Relaxed structures from a DFT study of WCl5 adsorbed on bare Rh(111)

They can include metastable forms and reference structures, such as a clean host or a free molecule. Learned potentials proposed many of the starting structures, and made any amorphous part.

A slab (Cl5Rh64W, net moment 5.2 μB), relaxed in r2SCAN+rVV10 with the first 32 atoms held:
70
Lattice="10.7142 0 0 -5.3571 9.2788 0 0 0 27" pbc="T T F"
Rh 0 1.546 5
Rh 2.679 1.546 5
Rh 5.357 1.546 5
Rh 8.036 1.546 5
Rh -1.339 3.866 5
Rh 1.339 3.866 5
Rh 4.018 3.866 5
Rh 6.696 3.866 5
Rh -2.679 6.186 5
Rh 0 6.186 5
Rh 2.679 6.186 5
Rh 5.357 6.186 5
Rh -4.018 8.506 5
Rh -1.339 8.506 5
Rh 1.339 8.506 5
Rh 4.018 8.506 5
Rh 1.339 0.773 7.187
Rh 4.018 0.773 7.187
Rh 6.696 0.773 7.187
Rh 9.375 0.773 7.187
Rh 0 3.093 7.187
Rh 2.679 3.093 7.187
Rh 5.357 3.093 7.187
Rh 8.036 3.093 7.187
Rh -1.339 5.413 7.187
Rh 1.339 5.413 7.187
Rh 4.018 5.413 7.187
Rh 6.696 5.413 7.187
Rh -2.679 7.732 7.187
Rh 0 7.732 7.187
Rh 2.679 7.732 7.187
Rh 5.357 7.732 7.187
Rh -0.001 0.001 9.348
Rh 1.339 2.323 9.345
Rh 4.008 2.33 9.338
Rh 6.692 2.322 9.333
Rh -2.676 4.64 9.339
Rh 0.007 4.635 9.34
Rh 5.344 4.643 9.338
Rh -1.353 6.967 9.308
Rh 1.346 6.955 9.34
Rh 4.015 6.958 9.345
Rh 0.001 9.276 9.339
Rh -1.338 2.34 9.366
Rh 2.656 4.652 9.398
Rh -4.005 6.943 9.374
Rh -2.659 9.275 9.373
Rh 2.662 9.268 9.366
Rh -0.009 6.191 11.423
Rh -0.001 1.528 11.491
Rh 2.674 1.545 11.495
Rh 8.041 1.543 11.487
Rh 5.347 1.58 11.483
Rh -1.388 3.825 11.535
Rh 4.034 3.857 11.497
Rh 6.662 3.858 11.483
Rh -2.692 6.181 11.537
Rh 5.356 6.191 11.495
Rh -4.019 8.506 11.507
Rh -1.342 8.52 11.536
Rh 4.033 8.516 11.491
Rh 1.351 8.568 11.536
Rh 1.337 3.848 11.672
Rh 2.693 6.197 11.672
Cl -1.636 5.041 13.622
Cl 0.179 8.175 13.624
W 0.82 5.712 13.664
Cl 1.383 3.417 13.999
Cl 3.091 6.366 14
Cl 0.418 5.943 15.949

A slab (Cl5Rh64W, net moment 4.5 μB), relaxed in r2SCAN+rVV10 with the first 32 atoms held:
70
Lattice="10.7142 0 0 -5.3571 9.2788 0 0 0 27" pbc="T T F"
Rh 0 1.546 5
Rh 2.679 1.546 5
Rh 5.357 1.546 5
Rh 8.036 1.546 5
Rh -1.339 3.866 5
Rh 1.339 3.866 5
Rh 4.018 3.866 5
Rh 6.696 3.866 5
Rh -2.679 6.186 5
Rh 0 6.186 5
Rh 2.679 6.186 5
Rh 5.357 6.186 5
Rh -4.018 8.506 5
Rh -1.339 8.506 5
Rh 1.339 8.506 5
Rh 4.018 8.506 5
Rh 1.339 0.773 7.187
Rh 4.018 0.773 7.187
Rh 6.696 0.773 7.187
Rh 9.375 0.773 7.187
Rh 0 3.093 7.187
Rh 2.679 3.093 7.187
Rh 5.357 3.093 7.187
Rh 8.036 3.093 7.187
Rh -1.339 5.413 7.187
Rh 1.339 5.413 7.187
Rh 4.018 5.413 7.187
Rh 6.696 5.413 7.187
Rh -2.679 7.732 7.187
Rh 0 7.732 7.187
Rh 2.679 7.732 7.187
Rh 5.357 7.732 7.187
Rh 2.679 0.002 9.34
Rh 8.024 0.008 9.326
Rh 1.337 2.316 9.34
Rh 4.021 2.321 9.342
Rh 9.365 2.327 9.326
Rh 2.673 4.643 9.336
Rh 5.356 4.637 9.341
Rh -1.347 6.962 9.347
Rh 4.019 6.966 9.346
Rh 6.694 6.955 9.341
Rh 5.365 0.007 9.376
Rh 10.7 0.004 9.357
Rh 6.676 2.33 9.382
Rh -0.022 4.634 9.358
Rh 8.028 4.626 9.382
Rh 1.331 6.975 9.353
Rh 0.004 1.542 11.498
Rh 8.054 1.546 11.481
Rh 2.649 1.552 11.489
Rh 1.349 3.875 11.487
Rh 3.977 3.888 11.483
Rh -2.681 6.211 11.495
Rh -0.003 6.185 11.492
Rh 2.672 6.168 11.485
Rh 5.338 6.209 11.488
Rh -4.024 8.508 11.495
Rh -1.363 8.49 11.495
Rh 4.014 8.518 11.525
Rh 5.323 1.534 11.637
Rh -1.308 3.868 11.565
Rh 6.682 3.9 11.643
Rh 1.349 8.477 11.552
W 7.035 2.127 13.67
Cl 2.226 8.946 13.74
Cl -1.397 3.121 13.817
Cl 4.748 1.404 13.928
Cl 6.275 4.395 13.927
Cl 7.302 1.947 15.977

A slab (Cl5Rh64W, net moment 5.7 μB), relaxed in r2SCAN+rVV10 with the first 32 atoms held:
70
Lattice="10.7142 0 0 -5.3571 9.2788 0 0 0 27" pbc="T T F"
Rh 0 1.546 5
Rh 2.679 1.546 5
Rh 5.357 1.546 5
Rh 8.036 1.546 5
Rh -1.339 3.866 5
Rh 1.339 3.866 5
Rh 4.018 3.866 5
Rh 6.696 3.866 5
Rh -2.679 6.186 5
Rh 0 6.186 5
Rh 2.679 6.186 5
Rh 5.357 6.186 5
Rh -4.018 8.506 5
Rh -1.339 8.506 5
Rh 1.339 8.506 5
Rh 4.018 8.506 5
Rh 1.339 0.773 7.187
Rh 4.018 0.773 7.187
Rh 6.696 0.773 7.187
Rh 9.375 0.773 7.187
Rh 0 3.093 7.187
Rh 2.679 3.093 7.187
Rh 5.357 3.093 7.187
Rh 8.036 3.093 7.187
Rh -1.339 5.413 7.187
Rh 1.339 5.413 7.187
Rh 4.018 5.413 7.187
Rh 6.696 5.413 7.187
Rh -2.679 7.732 7.187
Rh 0 7.732 7.187
Rh 2.679 7.732 7.187
Rh 5.357 7.732 7.187
Rh 2.677 0.009 9.327
Rh 5.351 0.006 9.326
Rh 8.02 0.005 9.34
Rh 10.706 0.003 9.336
Rh 5.353 4.632 9.327
Rh 8.025 4.631 9.348
Rh 1.338 6.955 9.33
Rh 4.015 6.959 9.35
Rh 1.349 2.319 9.365
Rh 4.012 2.326 9.355
Rh 6.681 2.315 9.366
Rh 9.358 2.317 9.357
Rh 2.681 4.632 9.357
Rh -0.002 4.663 9.379
Rh -1.337 6.976 9.361
Rh 6.686 6.957 9.351
Rh -0.012 1.557 11.487
Rh 2.632 1.557 11.546
Rh -1.333 3.867 11.489
Rh 1.327 3.864 11.501
Rh 3.997 3.871 11.545
Rh 6.699 3.87 11.54
Rh -2.673 6.184 11.471
Rh 2.66 6.193 11.485
Rh 5.348 6.201 11.531
Rh -4.056 8.504 11.478
Rh -1.381 8.489 11.529
Rh 4.025 8.502 11.491
Rh 5.341 1.564 11.608
Rh 8.062 1.552 11.551
Rh -0.002 6.178 11.597
Rh 1.398 8.464 11.557
Cl 5.361 4.655 13.408
W 5.629 0.103 13.478
Cl 3.127 0.354 13.626
Cl 7.697 1.288 13.861
Cl -0.172 6.946 13.859
Cl 5.535 0.281 15.797

A slab (Cl5Rh64W, net moment 5.1 μB), relaxed in r2SCAN+rVV10 with the first 32 atoms held:
70
Lattice="10.7142 0 0 -5.3571 9.2788 0 0 0 27" pbc="T T F"
Rh 0 1.546 5
Rh 2.679 1.546 5
Rh 5.357 1.546 5
Rh 8.036 1.546 5
Rh -1.339 3.866 5
Rh 1.339 3.866 5
Rh 4.018 3.866 5
Rh 6.696 3.866 5
Rh -2.679 6.186 5
Rh 0 6.186 5
Rh 2.679 6.186 5
Rh 5.357 6.186 5
Rh -4.018 8.506 5
Rh -1.339 8.506 5
Rh 1.339 8.506 5
Rh 4.018 8.506 5
Rh 1.339 0.773 7.187
Rh 4.018 0.773 7.187
Rh 6.696 0.773 7.187
Rh 9.375 0.773 7.187
Rh 0 3.093 7.187
Rh 2.679 3.093 7.187
Rh 5.357 3.093 7.187
Rh 8.036 3.093 7.187
Rh -1.339 5.413 7.187
Rh 1.339 5.413 7.187
Rh 4.018 5.413 7.187
Rh 6.696 5.413 7.187
Rh -2.679 7.732 7.187
Rh 0 7.732 7.187
Rh 2.679 7.732 7.187
Rh 5.357 7.732 7.187
Rh 10.709 0.002 9.342
Rh 1.34 2.32 9.336
Rh 6.688 2.322 9.339
Rh 2.67 4.644 9.328
Rh 5.357 4.644 9.333
Rh 8.036 4.635 9.328
Rh 4.019 6.961 9.343
Rh -0.007 9.273 9.334
Rh 2.668 9.277 9.334
Rh 4.028 2.303 9.363
Rh 9.363 2.313 9.365
Rh -0.009 4.66 9.354
Rh -4.016 6.978 9.375
Rh -1.367 6.953 9.36
Rh 1.315 6.974 9.385
Rh -2.69 9.268 9.356
Rh 0 1.563 11.484
Rh 2.662 1.59 11.492
Rh 5.316 1.574 11.527
Rh 8.07 1.57 11.521
Rh -1.335 3.859 11.476
Rh 1.34 3.862 11.488
Rh 3.997 3.873 11.491
Rh 6.684 3.876 11.473
Rh 2.682 6.175 11.489
Rh 5.298 6.17 11.493
Rh 1.336 8.485 11.512
Rh 4.022 8.49 11.483
Rh -2.7 6.157 11.593
Rh 0.023 6.167 11.579
Rh -1.35 8.535 11.583
Rh -4.059 8.52 11.695
Cl 6.741 0.818 13.352
W -2.321 7.888 13.591
Cl 7.232 5.798 13.891
Cl -0.343 6.463 13.924
Cl -4.422 8.962 14.032
Cl -1.409 9.248 15.182

A slab (Cl5Rh64W), relaxed in rev-vdW-DF2 with the first 32 atoms held:
70
Lattice="10.7806 0 0 -5.3903 9.3363 0 0 0 27.1674" pbc="T T F"
Rh 0 1.556 5.031
Rh 2.696 1.556 5.031
Rh 5.39 1.556 5.031
Rh 8.086 1.556 5.031
Rh -1.347 3.89 5.031
Rh 1.347 3.89 5.031
Rh 4.043 3.89 5.031
Rh 6.737 3.89 5.031
Rh -2.696 6.224 5.031
Rh 0 6.224 5.031
Rh 2.696 6.224 5.031
Rh 5.39 6.224 5.031
Rh -4.043 8.559 5.031
Rh -1.347 8.559 5.031
Rh 1.347 8.559 5.031
Rh 4.043 8.559 5.031
Rh 1.347 0.778 7.232
Rh 4.043 0.778 7.232
Rh 6.737 0.778 7.232
Rh 9.433 0.778 7.232
Rh 0 3.112 7.232
Rh 2.696 3.112 7.232
Rh 5.39 3.112 7.232
Rh 8.086 3.112 7.232
Rh -1.347 5.447 7.232
Rh 1.347 5.447 7.232
Rh 4.043 5.447 7.232
Rh 6.738 5.447 7.232
Rh -2.696 7.78 7.232
Rh 0 7.78 7.232
Rh 2.696 7.78 7.232
Rh 5.39 7.78 7.232
Rh 10.773 0.007 9.395
Rh 1.346 2.337 9.396
Rh 4.034 2.342 9.385
Rh 6.734 2.336 9.384
Rh -1.348 2.357 9.42
Rh -2.687 4.666 9.398
Rh 0.014 4.665 9.412
Rh 2.681 4.688 9.44
Rh 5.379 4.671 9.389
Rh -1.357 7.006 9.364
Rh 1.352 6.997 9.401
Rh 4.036 7.005 9.397
Rh 6.737 6.998 9.39
Rh -2.675 9.333 9.419
Rh -0.002 9.33 9.395
Rh 2.676 9.329 9.42
Rh 2.693 1.548 11.55
Rh 5.382 1.586 11.545
Rh 6.713 3.892 11.549
Rh -2.723 6.237 11.542
Rh -0.035 6.2 11.537
Rh 0 1.543 11.551
Rh 8.087 1.561 11.551
Rh -1.398 3.878 11.633
Rh 4.076 3.879 11.556
Rh 5.398 6.23 11.552
Rh -4.049 8.558 11.557
Rh -1.359 8.556 11.605
Rh 1.353 8.622 11.595
Rh 4.056 8.571 11.552
Rh 1.35 3.872 11.728
Rh 2.715 6.234 11.74
W 0.977 5.676 13.721
Cl 0.166 8.093 13.678
Cl -1.213 4.536 13.901
Cl 1.905 3.499 14.034
Cl 3.173 6.609 14.047
Cl 0.633 5.942 16.03

A slab (Cl5Rh64W, net moment 0.6 μB), relaxed in vdW-DF2 with the first 32 atoms held:
70
Lattice="11.1738 0 0 -5.5869 9.6768 0 0 0 28.1583" pbc="T T F"
Rh 0 1.612 5.215
Rh 2.794 1.612 5.215
Rh 5.587 1.612 5.215
Rh 8.381 1.612 5.215
Rh -1.396 4.032 5.215
Rh 1.396 4.032 5.215
Rh 4.19 4.032 5.215
Rh 6.983 4.032 5.215
Rh -2.794 6.451 5.215
Rh 0 6.451 5.215
Rh 2.794 6.451 5.215
Rh 5.587 6.451 5.215
Rh -4.19 8.871 5.215
Rh -1.396 8.871 5.215
Rh 1.396 8.871 5.215
Rh 4.19 8.871 5.215
Rh 1.396 0.806 7.495
Rh 4.19 0.806 7.495
Rh 6.983 0.806 7.495
Rh 9.777 0.806 7.495
Rh 0 3.226 7.495
Rh 2.794 3.226 7.495
Rh 5.587 3.226 7.495
Rh 8.381 3.226 7.495
Rh -1.396 5.645 7.495
Rh 1.396 5.645 7.495
Rh 4.19 5.645 7.495
Rh 6.983 5.645 7.495
Rh -2.794 8.064 7.495
Rh 0 8.064 7.495
Rh 2.794 8.064 7.495
Rh 5.587 8.064 7.495
Rh 2.802 0 9.729
Rh 11.156 0.01 9.729
Rh 1.389 2.425 9.733
Rh 4.18 2.426 9.719
Rh 6.983 2.42 9.719
Rh -2.781 4.839 9.734
Rh 5.576 4.844 9.719
Rh -4.186 7.25 9.73
Rh -1.394 7.256 9.704
Rh 4.181 7.261 9.733
Rh 0.006 9.665 9.734
Rh -1.398 2.451 9.771
Rh 0.021 4.836 9.762
Rh 2.772 4.851 9.785
Rh 1.409 7.241 9.762
Rh 2.766 9.662 9.771
Rh -0.002 1.593 11.966
Rh 2.796 1.593 11.958
Rh 5.573 1.638 11.96
Rh 8.379 1.613 11.972
Rh 4.232 4.008 11.958
Rh 6.955 4.031 11.96
Rh 0.003 6.45 12.002
Rh -2.813 6.475 11.963
Rh 5.605 6.459 11.958
Rh -4.194 8.873 11.967
Rh -1.427 8.876 11.963
Rh 4.206 8.882 11.966
Rh -1.457 4.019 12.056
Rh 1.378 8.929 12.056
Rh 1.407 4.009 12.184
Rh 2.819 6.454 12.184
W 1.055 5.842 14.264
Cl -1.335 4.891 14.388
Cl 0.683 8.386 14.388
Cl 1.717 3.488 14.596
Cl 3.424 6.446 14.596
Cl 0.717 6.037 16.626

A slab (Cl5Rh64W), relaxed in rev-vdW-DF2 with the first 32 atoms held:
70
Lattice="10.7806 0 0 -5.3903 9.3363 0 0 0 27.1674" pbc="T T F"
Rh 0 1.556 5.031
Rh 2.696 1.556 5.031
Rh 5.39 1.556 5.031
Rh 8.086 1.556 5.031
Rh -1.347 3.89 5.031
Rh 1.347 3.89 5.031
Rh 4.043 3.89 5.031
Rh 6.737 3.89 5.031
Rh -2.696 6.224 5.031
Rh 0 6.224 5.031
Rh 2.696 6.224 5.031
Rh 5.39 6.224 5.031
Rh -4.043 8.559 5.031
Rh -1.347 8.559 5.031
Rh 1.347 8.559 5.031
Rh 4.043 8.559 5.031
Rh 1.347 0.778 7.232
Rh 4.043 0.778 7.232
Rh 6.737 0.778 7.232
Rh 9.433 0.778 7.232
Rh 0 3.112 7.232
Rh 2.696 3.112 7.232
Rh 5.39 3.112 7.232
Rh 8.086 3.112 7.232
Rh -1.347 5.447 7.232
Rh 1.347 5.447 7.232
Rh 4.043 5.447 7.232
Rh 6.738 5.447 7.232
Rh -2.696 7.78 7.232
Rh 0 7.78 7.232
Rh 2.696 7.78 7.232
Rh 5.39 7.78 7.232
Rh 10.776 0.001 9.397
Rh 1.347 2.334 9.387
Rh 4.052 2.318 9.412
Rh 6.731 2.334 9.391
Rh 9.421 2.327 9.41
Rh -0.009 4.689 9.408
Rh 2.686 4.673 9.381
Rh 5.39 4.673 9.383
Rh 8.085 4.665 9.383
Rh -4.041 7.02 9.43
Rh -1.373 6.997 9.415
Rh 1.324 7.016 9.435
Rh 4.041 7.005 9.39
Rh -2.709 9.325 9.411
Rh -0.007 9.332 9.389
Rh 2.684 9.335 9.387
Rh -0.001 1.572 11.547
Rh -1.345 3.881 11.538
Rh 6.721 3.903 11.536
Rh 4.049 8.54 11.545
Rh 2.677 1.598 11.554
Rh 5.345 1.585 11.592
Rh 8.12 1.579 11.584
Rh 1.348 3.886 11.552
Rh 4.02 3.898 11.553
Rh 0.022 6.206 11.644
Rh 2.699 6.213 11.553
Rh 5.331 6.208 11.552
Rh 1.345 8.538 11.578
Rh -1.359 8.586 11.643
Rh -2.714 6.195 11.662
Rh -4.081 8.572 11.768
Cl 6.775 0.825 13.414
W -2.34 7.939 13.675
Cl 7.291 5.841 13.968
Cl -0.35 6.516 13.996
Cl -4.448 8.999 14.123
Cl -1.415 9.312 15.257

A slab (Cl5Rh64W), relaxed in vdW-DF2 with the first 32 atoms held:
70
Lattice="11.1738 0 0 -5.5869 9.6768 0 0 0 28.1583" pbc="T T F"
Rh 0 1.612 5.215
Rh 2.794 1.612 5.215
Rh 5.587 1.612 5.215
Rh 8.381 1.612 5.215
Rh -1.396 4.032 5.215
Rh 1.396 4.032 5.215
Rh 4.19 4.032 5.215
Rh 6.983 4.032 5.215
Rh -2.794 6.451 5.215
Rh 0 6.451 5.215
Rh 2.794 6.451 5.215
Rh 5.587 6.451 5.215
Rh -4.19 8.871 5.215
Rh -1.396 8.871 5.215
Rh 1.396 8.871 5.215
Rh 4.19 8.871 5.215
Rh 1.396 0.806 7.495
Rh 4.19 0.806 7.495
Rh 6.983 0.806 7.495
Rh 9.777 0.806 7.495
Rh 0 3.226 7.495
Rh 2.794 3.226 7.495
Rh 5.587 3.226 7.495
Rh 8.381 3.226 7.495
Rh -1.396 5.645 7.495
Rh 1.396 5.645 7.495
Rh 4.19 5.645 7.495
Rh 6.983 5.645 7.495
Rh -2.794 8.064 7.495
Rh 0 8.064 7.495
Rh 2.794 8.064 7.495
Rh 5.587 8.064 7.495
Rh 1.397 2.417 9.72
Rh 6.977 2.415 9.727
Rh -2.793 4.836 9.716
Rh 2.784 4.843 9.714
Rh 5.589 4.844 9.716
Rh -0.009 4.864 9.745
Rh 4.189 7.264 9.722
Rh -5.587 9.676 9.738
Rh -0.012 9.67 9.734
Rh 2.779 9.675 9.725
Rh 4.208 2.396 9.756
Rh 9.76 2.409 9.755
Rh -4.182 7.281 9.779
Rh -1.427 7.253 9.76
Rh 1.366 7.278 9.784
Rh -2.803 9.66 9.758
Rh 6.965 4.058 11.943
Rh 0.003 1.629 11.959
Rh 8.43 1.646 12.005
Rh 2.773 1.668 11.965
Rh 5.529 1.65 12.017
Rh -1.395 4.025 11.95
Rh 1.399 4.024 11.965
Rh 4.169 4.044 11.971
Rh 2.804 6.439 11.968
Rh 5.522 6.429 11.96
Rh 1.394 8.842 11.996
Rh 4.203 8.847 11.957
Rh -2.819 6.42 12.096
Rh 0.035 6.421 12.069
Rh -1.417 8.903 12.129
Rh -4.228 8.872 12.227
Cl 7.046 0.887 13.932
W -2.397 8.184 14.188
Cl -0.331 6.73 14.513
Cl 7.635 6.083 14.674
Cl -4.502 9.329 14.705
Cl -1.403 9.574 15.783
